Relaxed structures from a DFT study of the reaction H2S → SH* + H* (dissociative adsorption) on bare α-quartz SiO2(0001), closed by siloxane bridges

They can include metastable forms, forms that only their symmetry keeps from distorting, and reference structures, such as a clean host or a free molecule. Many lattices were held, and may come from another functional. Learned potentials proposed many of the starting structures, and made any amorphous part.

A slab (16 H, 77 O, 1 S and 35 Si atoms), relaxed in r2SCAN+rVV10 with the first 56 atoms held:
129
Lattice="12.8783 0 0 -6.4392 11.153 0 0 0 25" pbc="T T F"
O 4.898 0.035 6
H 0.004 0.703 6.009
O 0.299 1.628 6
H 8.283 2.296 6.009
O 8.578 3.221 6
H 3.683 3.89 6.009
O 3.978 4.815 6
H -0.916 5.483 6.009
O -0.621 6.408 6
H 7.363 7.076 6.009
O 7.658 8.001 6
H 2.764 8.669 6.009
O 3.058 9.595 6
H -1.836 10.263 6.009
H 6.634 0.006 6.192
H 2.035 1.599 6.192
H 10.314 3.192 6.192
H 5.714 4.786 6.192
H 1.115 6.379 6.192
H -3.484 7.972 6.192
H 4.794 9.565 6.192
O 7.541 0.274 6.441
O 2.942 1.867 6.441
O -1.658 3.46 6.441
O 6.621 5.053 6.441
O 2.022 6.647 6.441
O -2.578 8.24 6.441
O 5.701 9.833 6.441
Si 4.106 0.968 7.098
Si -0.493 2.562 7.098
Si 7.786 4.155 7.098
Si 3.187 5.748 7.098
Si -1.413 7.341 7.098
Si 6.866 8.935 7.098
Si 2.267 10.528 7.098
O 9.677 0.513 7.697
O 5.077 2.107 7.697
O 0.478 3.7 7.697
O 8.757 5.293 7.697
O 4.157 6.887 7.697
O -0.442 8.48 7.697
O -5.042 10.073 7.697
O -0.869 1.538 8.291
O 7.41 3.131 8.291
O 2.81 4.724 8.291
O -1.789 6.317 8.291
O 6.49 7.911 8.291
O 1.891 9.504 8.291
O -2.709 11.097 8.291
Si 10.744 0.739 8.89
Si 6.144 2.333 8.89
Si 1.545 3.926 8.89
Si -3.054 5.519 8.89
Si 5.225 7.113 8.89
Si 0.625 8.706 8.89
Si -3.974 10.299 8.89
O 4.704 10.436 9.448
O 6.543 0.878 9.453
O 1.946 2.471 9.452
O 10.222 4.063 9.451
O 5.624 5.658 9.452
O 1.025 7.251 9.452
O -3.575 8.843 9.451
O 10.156 1.571 10.138
O 5.555 3.166 10.136
O 0.954 4.758 10.135
O -3.641 6.352 10.137
O 4.637 7.946 10.138
O 0.036 9.538 10.136
O -4.561 11.132 10.137
Si 1.864 1.482 10.717
Si 10.141 3.075 10.716
Si 5.542 4.669 10.716
Si 0.94 6.261 10.716
Si -3.656 7.855 10.716
Si 4.622 9.45 10.714
Si 0.021 11.041 10.717
O 7.705 0.245 11.687
O 0.55 1.587 11.666
O 3.108 1.843 11.686
O 8.826 3.179 11.664
O -1.493 3.435 11.685
O 4.229 4.775 11.665
O 6.786 5.029 11.685
O -0.374 6.369 11.663
O 2.185 6.617 11.685
O 7.907 7.958 11.663
O -2.414 8.218 11.686
O 3.31 9.56 11.664
O 5.866 9.816 11.682
O -1.292 11.147 11.666
Si 7.829 0.32 13.303
Si 0.507 1.436 13.291
Si 3.232 1.915 13.302
Si 8.785 3.027 13.29
Si -1.369 3.509 13.301
Si 4.184 4.622 13.29
Si 6.912 5.099 13.301
Si -0.416 6.217 13.289
Si 2.308 6.693 13.301
Si 7.866 7.806 13.289
Si -2.291 8.289 13.302
Si 3.266 9.401 13.288
Si 5.992 9.883 13.297
Si -1.334 10.995 13.292
O 8.863 1.475 13.706
O 4.265 3.071 13.707
O -0.337 4.665 13.705
O 7.941 6.256 13.711
O 3.349 7.847 13.694
O -1.257 9.443 13.707
O -5.857 11.037 13.709
O -0.842 2.091 13.85
O 7.436 3.681 13.849
O -1.765 6.87 13.849
O 6.512 8.459 13.84
O 3.757 0.497 13.85
O 6.376 0.601 13.933
O 1.777 2.196 13.932
O 10.054 3.787 13.932
O 2.839 5.277 13.853
O 5.457 5.382 13.934
O 0.854 6.979 13.927
O -3.746 8.571 13.929
O 1.92 10.055 13.851
O 4.538 10.154 13.937
H 5.115 7.201 15.687
H 4.848 8.859 16.626
S 4.978 7.569 16.967

A slab (16 H, 77 O, 1 S and 35 Si atoms), relaxed in r2SCAN+rVV10 with the first 56 atoms held:
129
Lattice="12.8783 0 0 -6.4392 11.153 0 0 0 25" pbc="T T F"
O 4.898 0.035 6
H 0.004 0.703 6.009
O 0.299 1.628 6
H 8.283 2.296 6.009
O 8.578 3.221 6
H 3.683 3.89 6.009
O 3.978 4.815 6
H -0.916 5.483 6.009
O -0.621 6.408 6
H 7.363 7.076 6.009
O 7.658 8.001 6
H 2.764 8.669 6.009
O 3.058 9.595 6
H -1.836 10.263 6.009
H 6.634 0.006 6.192
H 2.035 1.599 6.192
H 10.314 3.192 6.192
H 5.714 4.786 6.192
H 1.115 6.379 6.192
H -3.484 7.972 6.192
H 4.794 9.565 6.192
O 7.541 0.274 6.441
O 2.942 1.867 6.441
O -1.658 3.46 6.441
O 6.621 5.053 6.441
O 2.022 6.647 6.441
O -2.578 8.24 6.441
O 5.701 9.833 6.441
Si 4.106 0.968 7.098
Si -0.493 2.562 7.098
Si 7.786 4.155 7.098
Si 3.187 5.748 7.098
Si -1.413 7.341 7.098
Si 6.866 8.935 7.098
Si 2.267 10.528 7.098
O 9.677 0.513 7.697
O 5.077 2.107 7.697
O 0.478 3.7 7.697
O 8.757 5.293 7.697
O 4.157 6.887 7.697
O -0.442 8.48 7.697
O -5.042 10.073 7.697
O -0.869 1.538 8.291
O 7.41 3.131 8.291
O 2.81 4.724 8.291
O -1.789 6.317 8.291
O 6.49 7.911 8.291
O 1.891 9.504 8.291
O -2.709 11.097 8.291
Si 10.744 0.739 8.89
Si 6.144 2.333 8.89
Si 1.545 3.926 8.89
Si -3.054 5.519 8.89
Si 5.225 7.113 8.89
Si 0.625 8.706 8.89
Si -3.974 10.299 8.89
O 5.621 5.656 9.449
O -3.567 8.846 9.449
O 6.548 0.88 9.454
O 1.945 2.472 9.453
O 10.224 4.066 9.456
O 1.027 7.253 9.456
O 4.702 10.436 9.451
O 10.157 1.573 10.137
O 5.543 3.163 10.13
O 0.956 4.76 10.135
O -3.646 6.355 10.134
O 4.637 7.945 10.137
O 0.035 9.54 10.134
O -4.561 11.133 10.137
Si 1.866 1.482 10.718
Si 10.144 3.075 10.72
Si 5.536 4.664 10.71
Si 0.944 6.261 10.719
Si -3.654 7.858 10.715
Si 4.622 9.448 10.716
Si 0.024 11.041 10.717
O 7.707 0.245 11.687
O 0.553 1.587 11.668
O 3.11 1.845 11.686
O 8.832 3.179 11.671
O -1.49 3.433 11.689
O 4.227 4.776 11.664
O 6.787 5.009 11.672
O -0.368 6.367 11.669
O 2.189 6.615 11.69
O 7.909 7.979 11.658
O -2.41 8.208 11.687
O 3.31 9.553 11.666
O 5.865 9.813 11.684
O -1.29 11.149 11.664
Si 7.832 0.319 13.303
Si 0.512 1.433 13.293
Si 3.236 1.917 13.302
Si 8.791 3.026 13.296
Si -1.364 3.505 13.305
Si 4.193 4.624 13.289
Si 6.924 5.099 13.285
Si -0.411 6.214 13.295
Si 2.314 6.693 13.305
Si 7.872 7.81 13.284
Si -2.287 8.286 13.304
Si 3.269 9.402 13.292
Si 5.995 9.879 13.299
Si -1.332 10.994 13.29
O 8.864 1.474 13.71
O 4.269 3.073 13.707
O -0.332 4.662 13.709
O 7.965 6.251 13.661
O 3.346 7.85 13.708
O -1.253 9.443 13.704
O -5.851 11.033 13.707
O 6.517 8.455 13.842
O 3.761 0.499 13.851
O 6.378 0.6 13.932
O -0.836 2.087 13.853
O 1.782 2.195 13.934
O 7.443 3.685 13.855
O 10.061 3.783 13.94
O 2.852 5.282 13.861
O 5.47 5.386 13.92
O -1.758 6.87 13.855
O 0.861 6.971 13.937
O -3.741 8.57 13.932
O 1.921 10.055 13.853
O 4.542 10.157 13.935
H 5.831 6.76 16.109
H 6.804 5.228 16.765
S 6.781 6.543 17.03

A slab (16 H, 77 O, 1 S and 35 Si atoms), relaxed in r2SCAN+rVV10 with the first 56 atoms held:
129
Lattice="12.8783 0 0 -6.4392 11.153 0 0 0 25" pbc="T T F"
O 4.898 0.035 6
H 0.004 0.703 6.009
O 0.299 1.628 6
H 8.283 2.296 6.009
O 8.578 3.221 6
H 3.683 3.89 6.009
O 3.978 4.815 6
H -0.916 5.483 6.009
O -0.621 6.408 6
H 7.363 7.076 6.009
O 7.658 8.001 6
H 2.764 8.669 6.009
O 3.058 9.595 6
H -1.836 10.263 6.009
H 6.634 0.006 6.192
H 2.035 1.599 6.192
H 10.314 3.192 6.192
H 5.714 4.786 6.192
H 1.115 6.379 6.192
H -3.484 7.972 6.192
H 4.794 9.565 6.192
O 7.541 0.274 6.441
O 2.942 1.867 6.441
O -1.658 3.46 6.441
O 6.621 5.053 6.441
O 2.022 6.647 6.441
O -2.578 8.24 6.441
O 5.701 9.833 6.441
Si 4.106 0.968 7.098
Si -0.493 2.562 7.098
Si 7.786 4.155 7.098
Si 3.187 5.748 7.098
Si -1.413 7.341 7.098
Si 6.866 8.935 7.098
Si 2.267 10.528 7.098
O 9.677 0.513 7.697
O 5.077 2.107 7.697
O 0.478 3.7 7.697
O 8.757 5.293 7.697
O 4.157 6.887 7.697
O -0.442 8.48 7.697
O -5.042 10.073 7.697
O -0.869 1.538 8.291
O 7.41 3.131 8.291
O 2.81 4.724 8.291
O -1.789 6.317 8.291
O 6.49 7.911 8.291
O 1.891 9.504 8.291
O -2.709 11.097 8.291
Si 10.744 0.739 8.89
Si 6.144 2.333 8.89
Si 1.545 3.926 8.89
Si -3.054 5.519 8.89
Si 5.225 7.113 8.89
Si 0.625 8.706 8.89
Si -3.974 10.299 8.89
O 10.258 4.066 9.427
O 0.987 7.224 9.393
O -3.597 8.828 9.423
O 6.526 0.874 9.457
O 1.932 2.468 9.454
O 5.716 5.709 9.548
O 4.694 10.442 9.464
O 10.137 1.576 10.124
O 5.514 3.175 10.101
O -3.633 6.341 10.147
O 4.619 7.96 10.124
O 0.023 9.523 10.138
O -4.549 11.127 10.146
O 0.977 4.765 10.153
Si 1.87 1.479 10.719
Si 10.139 3.084 10.693
Si 5.463 4.648 10.749
Si 0.877 6.282 10.685
Si -3.693 7.855 10.698
Si 4.626 9.452 10.726
Si 0.008 11.028 10.714
O 3.95 4.822 11.386
O 8.808 3.258 11.602
O -0.462 6.357 11.608
O 7.844 7.925 11.608
O 7.715 0.208 11.653
O 0.568 1.578 11.682
O 3.123 1.849 11.675
O -1.49 3.396 11.673
O 2.059 6.819 11.663
O -2.477 8.291 11.675
O 3.329 9.524 11.706
O 5.866 9.851 11.688
O -1.289 11.143 11.686
O 6.415 4.754 12.033
Si 3.899 4.764 12.992
Si 8.774 3.043 13.222
Si -0.549 6.246 13.237
Si 7.776 7.724 13.229
Si 7.868 0.335 13.26
Si 0.529 1.444 13.308
Si 3.262 2.016 13.281
Si -1.379 3.508 13.287
Si 2.114 6.815 13.276
Si -2.399 8.335 13.295
Si 3.268 9.412 13.329
Si 5.996 9.886 13.304
Si -1.319 11.038 13.316
O 5.049 5.881 13.537
O 8.949 1.469 13.568
O 4.212 3.296 13.563
O 7.839 6.18 13.611
O -0.391 4.71 13.679
Si 6.715 5.002 13.714
O 2.567 5.315 13.684
O -5.852 11.04 13.733
O -1.901 6.884 13.792
O 3.226 7.857 13.794
O 6.44 8.418 13.8
O -1.389 9.491 13.762
O 6.427 0.605 13.92
O 3.855 0.668 13.907
O -0.809 2.119 13.869
O 1.801 2.229 13.925
O 7.432 3.539 13.888
O 10.04 3.796 13.891
O 0.668 7.093 13.897
O -3.873 8.546 13.893
O 1.926 10.082 13.866
O 4.549 10.142 13.969
H 4.786 6.466 14.271
S 6.103 5.056 15.834
H 7.195 4.457 16.327

A slab (16 H, 77 O, 1 S and 35 Si atoms), relaxed in r2SCAN+rVV10 with the first 56 atoms held:
129
Lattice="12.8783 0 0 -6.4392 11.153 0 0 0 25" pbc="T T F"
O 4.898 0.035 6
H 0.004 0.703 6.009
O 0.299 1.628 6
H 8.283 2.296 6.009
O 8.578 3.221 6
H 3.683 3.89 6.009
O 3.978 4.815 6
H -0.916 5.483 6.009
O -0.621 6.408 6
H 7.363 7.076 6.009
O 7.658 8.001 6
H 2.764 8.669 6.009
O 3.058 9.595 6
H -1.836 10.263 6.009
H 6.634 0.006 6.192
H 2.035 1.599 6.192
H 10.314 3.192 6.192
H 5.714 4.786 6.192
H 1.115 6.379 6.192
H -3.484 7.972 6.192
H 4.794 9.565 6.192
O 7.541 0.274 6.441
O 2.942 1.867 6.441
O -1.658 3.46 6.441
O 6.621 5.053 6.441
O 2.022 6.647 6.441
O -2.578 8.24 6.441
O 5.701 9.833 6.441
Si 4.106 0.968 7.098
Si -0.493 2.562 7.098
Si 7.786 4.155 7.098
Si 3.187 5.748 7.098
Si -1.413 7.341 7.098
Si 6.866 8.935 7.098
Si 2.267 10.528 7.098
O 9.677 0.513 7.697
O 5.077 2.107 7.697
O 0.478 3.7 7.697
O 8.757 5.293 7.697
O 4.157 6.887 7.697
O -0.442 8.48 7.697
O -5.042 10.073 7.697
O -0.869 1.538 8.291
O 7.41 3.131 8.291
O 2.81 4.724 8.291
O -1.789 6.317 8.291
O 6.49 7.911 8.291
O 1.891 9.504 8.291
O -2.709 11.097 8.291
Si 10.744 0.739 8.89
Si 6.144 2.333 8.89
Si 1.545 3.926 8.89
Si -3.054 5.519 8.89
Si 5.225 7.113 8.89
Si 0.625 8.706 8.89
Si -3.974 10.299 8.89
O -3.572 8.844 9.448
O 6.545 0.878 9.452
O 1.945 2.47 9.451
O 10.224 4.064 9.452
O 5.625 5.658 9.452
O 1.023 7.25 9.452
O 4.705 10.438 9.453
O 10.155 1.573 10.136
O 5.552 3.166 10.134
O 0.957 4.759 10.136
O -3.643 6.353 10.136
O 4.635 7.946 10.135
O 0.036 9.539 10.136
O -4.562 11.131 10.137
Si 1.863 1.482 10.716
Si 10.142 3.075 10.716
Si 5.54 4.668 10.716
Si 0.943 6.261 10.717
Si -3.655 7.857 10.713
Si 4.622 9.448 10.717
Si 0.024 11.041 10.717
O 7.707 0.249 11.686
O 0.549 1.587 11.664
O 3.107 1.841 11.684
O 8.829 3.182 11.665
O -1.493 3.436 11.686
O 4.226 4.776 11.663
O 6.785 5.022 11.685
O -0.371 6.364 11.666
O 2.186 6.623 11.686
O 7.911 7.968 11.662
O -2.411 8.219 11.682
O 3.309 9.556 11.665
O 5.866 9.806 11.686
O -1.29 11.148 11.665
Si 7.831 0.32 13.302
Si 0.508 1.434 13.29
Si 3.232 1.916 13.3
Si 8.784 3.027 13.29
Si -1.365 3.506 13.3
Si 4.186 4.624 13.289
Si 6.91 5.1 13.301
Si -0.411 6.214 13.292
Si 2.311 6.695 13.302
Si 7.867 7.808 13.286
Si -2.285 8.289 13.296
Si 3.267 9.402 13.291
Si 5.992 9.88 13.302
Si -1.332 10.997 13.291
O 8.865 1.477 13.705
O 4.265 3.072 13.704
O -0.337 4.663 13.71
O 7.95 6.255 13.692
O 3.345 7.85 13.704
O -1.256 9.444 13.706
O -5.853 11.035 13.705
O 3.759 0.498 13.85
O -0.842 2.087 13.849
O 2.837 5.277 13.849
O -1.763 6.868 13.844
O 6.378 0.603 13.932
O 1.778 2.195 13.93
O 7.44 3.685 13.854
O 10.057 3.787 13.933
O 5.456 5.385 13.927
O 0.857 6.976 13.932
O 6.521 8.462 13.85
O -3.739 8.561 13.936
O 1.919 10.056 13.85
O 4.538 10.16 13.932
H 9.732 5.278 15.829
H -3.417 7.113 16.342
S -3.319 5.94 16.983

A slab (16 H, 77 O, 1 S and 35 Si atoms), relaxed in r2SCAN+rVV10 with the first 56 atoms held:
129
Lattice="12.8783 0 0 -6.4392 11.153 0 0 0 25" pbc="T T F"
O 4.898 0.035 6
H 0.004 0.703 6.009
O 0.299 1.628 6
H 8.283 2.296 6.009
O 8.578 3.221 6
H 3.683 3.89 6.009
O 3.978 4.815 6
H -0.916 5.483 6.009
O -0.621 6.408 6
H 7.363 7.076 6.009
O 7.658 8.001 6
H 2.764 8.669 6.009
O 3.058 9.595 6
H -1.836 10.263 6.009
H 6.634 0.006 6.192
H 2.035 1.599 6.192
H 10.314 3.192 6.192
H 5.714 4.786 6.192
H 1.115 6.379 6.192
H -3.484 7.972 6.192
H 4.794 9.565 6.192
O 7.541 0.274 6.441
O 2.942 1.867 6.441
O -1.658 3.46 6.441
O 6.621 5.053 6.441
O 2.022 6.647 6.441
O -2.578 8.24 6.441
O 5.701 9.833 6.441
Si 4.106 0.968 7.098
Si -0.493 2.562 7.098
Si 7.786 4.155 7.098
Si 3.187 5.748 7.098
Si -1.413 7.341 7.098
Si 6.866 8.935 7.098
Si 2.267 10.528 7.098
O 9.677 0.513 7.697
O 5.077 2.107 7.697
O 0.478 3.7 7.697
O 8.757 5.293 7.697
O 4.157 6.887 7.697
O -0.442 8.48 7.697
O -5.042 10.073 7.697
O -0.869 1.538 8.291
O 7.41 3.131 8.291
O 2.81 4.724 8.291
O -1.789 6.317 8.291
O 6.49 7.911 8.291
O 1.891 9.504 8.291
O -2.709 11.097 8.291
Si 10.744 0.739 8.89
Si 6.144 2.333 8.89
Si 1.545 3.926 8.89
Si -3.054 5.519 8.89
Si 5.225 7.113 8.89
Si 0.625 8.706 8.89
Si -3.974 10.299 8.89
O -3.564 8.845 9.445
O 6.545 0.879 9.453
O 1.943 2.47 9.453
O 10.223 4.066 9.456
O 5.624 5.657 9.451
O 1.023 7.251 9.453
O 4.704 10.438 9.452
O 10.154 1.573 10.135
O 5.547 3.165 10.132
O 0.955 4.759 10.136
O -3.646 6.355 10.134
O 4.637 7.946 10.137
O 0.037 9.539 10.136
O -4.562 11.131 10.137
Si 1.863 1.481 10.718
Si 10.141 3.074 10.72
Si 5.538 4.666 10.713
Si 0.94 6.261 10.717
Si -3.653 7.858 10.71
Si 4.622 9.449 10.717
Si 0.024 11.042 10.717
O 7.907 7.982 11.649
O 7.706 0.248 11.687
O 0.551 1.582 11.668
O 3.108 1.842 11.685
O 8.829 3.18 11.67
O -1.491 3.431 11.687
O 4.223 4.776 11.661
O 6.782 5.016 11.683
O -0.373 6.367 11.667
O 2.185 6.62 11.686
O -2.412 8.211 11.686
O 3.309 9.555 11.666
O 5.864 9.813 11.688
O -1.291 11.146 11.665
Si 7.83 0.322 13.304
Si 0.51 1.433 13.295
Si 3.234 1.916 13.3
Si 8.786 3.03 13.297
Si -1.367 3.505 13.303
Si 4.187 4.625 13.286
Si 6.915 5.099 13.298
Si -0.415 6.214 13.293
Si 2.309 6.694 13.302
Si 7.868 7.811 13.272
Si -2.288 8.286 13.301
Si 3.265 9.402 13.291
Si 5.99 9.882 13.303
Si -1.333 10.995 13.291
O 8.863 1.477 13.71
O 4.267 3.073 13.703
O -0.334 4.662 13.706
O 7.956 6.257 13.667
O 3.343 7.849 13.705
O -1.258 9.443 13.707
O -5.854 11.034 13.714
O 6.519 8.459 13.844
O 3.759 0.498 13.85
O 6.376 0.601 13.933
O -0.838 2.088 13.853
O 1.781 2.195 13.933
O 7.438 3.685 13.856
O 10.059 3.787 13.935
O 2.841 5.278 13.852
O 5.458 5.39 13.923
O -1.762 6.869 13.854
O 0.856 6.974 13.934
O -3.745 8.568 13.929
O 1.917 10.056 13.851
O 4.537 10.155 13.938
H 6.014 7.041 16.049
H 7.771 7.619 16.602
S 6.87 6.723 17.03

A slab (16 H, 77 O, 1 S and 35 Si atoms), relaxed in r2SCAN+rVV10 with the first 56 atoms held:
129
Lattice="12.8783 0 0 -6.4392 11.153 0 0 0 25" pbc="T T F"
O 4.898 0.035 6
H 0.004 0.703 6.009
O 0.299 1.628 6
H 8.283 2.296 6.009
O 8.578 3.221 6
H 3.683 3.89 6.009
O 3.978 4.815 6
H -0.916 5.483 6.009
O -0.621 6.408 6
H 7.363 7.076 6.009
O 7.658 8.001 6
H 2.764 8.669 6.009
O 3.058 9.595 6
H -1.836 10.263 6.009
H 6.634 0.006 6.192
H 2.035 1.599 6.192
H 10.314 3.192 6.192
H 5.714 4.786 6.192
H 1.115 6.379 6.192
H -3.484 7.972 6.192
H 4.794 9.565 6.192
O 7.541 0.274 6.441
O 2.942 1.867 6.441
O -1.658 3.46 6.441
O 6.621 5.053 6.441
O 2.022 6.647 6.441
O -2.578 8.24 6.441
O 5.701 9.833 6.441
Si 4.106 0.968 7.098
Si -0.493 2.562 7.098
Si 7.786 4.155 7.098
Si 3.187 5.748 7.098
Si -1.413 7.341 7.098
Si 6.866 8.935 7.098
Si 2.267 10.528 7.098
O 9.677 0.513 7.697
O 5.077 2.107 7.697
O 0.478 3.7 7.697
O 8.757 5.293 7.697
O 4.157 6.887 7.697
O -0.442 8.48 7.697
O -5.042 10.073 7.697
O -0.869 1.538 8.291
O 7.41 3.131 8.291
O 2.81 4.724 8.291
O -1.789 6.317 8.291
O 6.49 7.911 8.291
O 1.891 9.504 8.291
O -2.709 11.097 8.291
Si 10.744 0.739 8.89
Si 6.144 2.333 8.89
Si 1.545 3.926 8.89
Si -3.054 5.519 8.89
Si 5.225 7.113 8.89
Si 0.625 8.706 8.89
Si -3.974 10.299 8.89
O 6.544 0.878 9.453
O 1.945 2.471 9.451
O 10.223 4.065 9.453
O 5.626 5.658 9.451
O 1.025 7.251 9.452
O -3.573 8.845 9.452
O 4.701 10.436 9.451
O 10.155 1.572 10.136
O 5.555 3.167 10.135
O 0.958 4.759 10.137
O -3.645 6.353 10.135
O 4.636 7.945 10.137
O 0.035 9.539 10.135
O -4.565 11.132 10.135
Si 1.862 1.482 10.716
Si 10.141 3.075 10.717
Si 5.543 4.669 10.716
Si 0.943 6.262 10.717
Si -3.657 7.855 10.716
Si 4.621 9.448 10.716
Si 0.022 11.041 10.717
O 7.705 0.246 11.686
O 0.549 1.589 11.665
O 3.107 1.84 11.684
O 8.827 3.181 11.665
O -1.493 3.434 11.685
O 4.226 4.776 11.661
O 6.784 5.028 11.688
O -0.371 6.368 11.666
O 2.186 6.624 11.687
O 7.907 7.962 11.663
O -2.413 8.212 11.686
O 3.308 9.551 11.665
O 5.864 9.813 11.683
O -1.292 11.147 11.665
Si 7.829 0.321 13.302
Si 0.508 1.436 13.291
Si 3.232 1.914 13.3
Si 8.784 3.028 13.291
Si -1.369 3.507 13.301
Si 4.184 4.622 13.286
Si 6.91 5.1 13.305
Si -0.415 6.215 13.291
Si 2.309 6.695 13.303
Si 7.865 7.811 13.289
Si -2.29 8.287 13.303
Si 3.265 9.402 13.291
Si 5.99 9.884 13.299
Si -1.334 10.994 13.291
O 8.863 1.476 13.706
O 4.264 3.071 13.703
O -0.337 4.663 13.705
O 7.939 6.26 13.709
O 3.342 7.851 13.712
O -1.256 9.443 13.706
O -5.855 11.037 13.706
O 6.511 8.462 13.843
O 3.758 0.497 13.851
O 6.376 0.601 13.932
O -0.84 2.09 13.851
O 1.779 2.195 13.931
O 7.435 3.682 13.85
O 10.056 3.787 13.931
O 2.838 5.278 13.851
O 5.452 5.386 13.929
O -1.763 6.87 13.852
O 0.855 6.974 13.934
O -3.745 8.571 13.93
O 1.917 10.056 13.851
O 4.536 10.162 13.932
H 5.915 6.875 16.146
S 6.979 6.665 16.933
H 6.239 6.743 18.048

A slab (16 H, 77 O, 1 S and 35 Si atoms), relaxed in r2SCAN+rVV10 with the first 56 atoms held:
129
Lattice="12.8783 0 0 -6.4392 11.153 0 0 0 25" pbc="T T F"
O 4.898 0.035 6
H 0.004 0.703 6.009
O 0.299 1.628 6
H 8.283 2.296 6.009
O 8.578 3.222 6
H 3.683 3.89 6.009
O 3.978 4.815 6
H -0.916 5.483 6.009
O -0.621 6.408 6
H 7.363 7.076 6.009
O 7.658 8.001 6
H 2.764 8.669 6.009
O 3.058 9.595 6
H -1.836 10.263 6.009
H 6.634 0.006 6.192
H 2.035 1.599 6.192
H 10.314 3.192 6.192
H 5.714 4.786 6.192
H 1.115 6.379 6.192
H -3.484 7.972 6.192
H 4.794 9.565 6.192
O 7.541 0.274 6.441
O 2.942 1.867 6.441
O -1.658 3.46 6.441
O 6.621 5.054 6.441
O 2.022 6.647 6.441
O -2.578 8.24 6.441
O 5.701 9.833 6.441
Si 4.106 0.968 7.098
Si -0.493 2.562 7.098
Si 7.786 4.155 7.098
Si 3.186 5.748 7.098
Si -1.413 7.342 7.098
Si 6.866 8.935 7.098
Si 2.267 10.528 7.098
O 9.677 0.514 7.697
O 5.077 2.107 7.697
O 0.478 3.7 7.697
O 8.757 5.293 7.697
O 4.157 6.887 7.697
O -0.442 8.48 7.697
O -5.042 10.073 7.697
O -0.869 1.538 8.291
O 7.41 3.131 8.291
O 2.81 4.724 8.291
O -1.789 6.317 8.291
O 6.49 7.911 8.291
O 1.891 9.504 8.291
O -2.709 11.097 8.291
Si 10.744 0.739 8.89
Si 6.144 2.333 8.89
Si 1.545 3.926 8.89
Si -3.054 5.519 8.89
Si 5.224 7.113 8.89
Si 0.625 8.706 8.89
Si -3.974 10.299 8.89
O -3.572 8.844 9.45
O 6.545 0.879 9.453
O 1.945 2.472 9.454
O 10.226 4.065 9.453
O 5.623 5.659 9.454
O 1.026 7.252 9.455
O 4.705 10.438 9.455
O 10.152 1.572 10.135
O 5.553 3.167 10.135
O 0.955 4.76 10.135
O -3.645 6.352 10.135
O 4.634 7.947 10.136
O 0.034 9.539 10.135
O -4.562 11.132 10.137
Si 1.864 1.481 10.719
Si 10.141 3.074 10.716
Si 5.541 4.669 10.718
Si 0.943 6.262 10.718
Si -3.657 7.855 10.714
Si 4.622 9.448 10.718
Si 0.023 11.041 10.717
O 7.706 0.244 11.686
O 0.55 1.586 11.667
O 3.108 1.841 11.687
O 8.827 3.18 11.662
O -1.492 3.43 11.684
O 4.228 4.774 11.668
O 6.785 5.027 11.686
O -0.371 6.369 11.667
O 2.186 6.619 11.689
O 7.91 7.967 11.662
O -2.411 8.212 11.682
O 3.309 9.554 11.668
O 5.866 9.807 11.688
O -1.291 11.15 11.664
Si 7.832 0.319 13.302
Si 0.508 1.433 13.293
Si 3.233 1.915 13.303
Si 8.783 3.026 13.287
Si -1.366 3.503 13.3
Si 4.188 4.622 13.294
Si 6.912 5.099 13.303
Si -0.41 6.212 13.292
Si 2.312 6.692 13.305
Si 7.867 7.808 13.287
Si -2.285 8.289 13.296
Si 3.267 9.4 13.293
Si 5.992 9.879 13.304
Si -1.331 10.997 13.29
O 8.867 1.475 13.702
O 4.265 3.07 13.708
O -0.336 4.661 13.705
O 7.951 6.254 13.695
O 3.344 7.849 13.708
O -1.253 9.443 13.701
O -5.853 11.033 13.708
O 7.437 3.679 13.847
O 3.759 0.496 13.852
O 6.378 0.601 13.933
O -0.841 2.086 13.851
O 1.778 2.193 13.934
O 10.055 3.789 13.924
O 2.84 5.275 13.855
O 5.459 5.384 13.933
O -1.761 6.869 13.85
O 0.857 6.972 13.935
O 6.52 8.46 13.85
O -3.738 8.56 13.934
O 1.919 10.055 13.854
O 4.538 10.158 13.936
H -3.049 5.888 15.735
S 9.646 5.099 16.801
H -3.304 6.141 17.641
